Relaxed surfaces of NbTe2 (C2/m)

Miller indices refer to the conventional cell with roughly a = 14.7 Å, b = 3.6 Å, c = 9.4 Å, beta = 110.4°. A slab's termination, or an adsorbate's site, needn't be the most stable one. Unless it was free, the lattice is the bulk crystal's, which may come from another functional.

A (20-1) slab (6 Nb and 12 Te atoms), relaxed in r2SCAN+rVV10:
18
Lattice="3.6771 0 0 1.8386 9.7274 0 0 0 25.485" pbc="T T F"
Te 1.839 1.002 7.383
Te 3.677 4.096 7.46
Te 1.839 7.429 7.966
Nb 3.677 0.303 9.32
Nb 1.839 3.082 9.394
Nb 3.677 5.853 9.487
Te 3.677 8.453 10.805
Te 3.677 2.086 11.303
Te 1.839 5.143 11.397
Te 1.839 7.665 14.088
Te 1.839 0.994 14.182
Te 3.677 4.355 14.68
Nb 3.677 6.955 15.998
Nb 1.839 9.726 16.09
Nb 1.839 2.777 16.165
Te 1.839 5.378 17.519
Te 3.677 8.712 18.025
Te 3.677 2.079 18.102
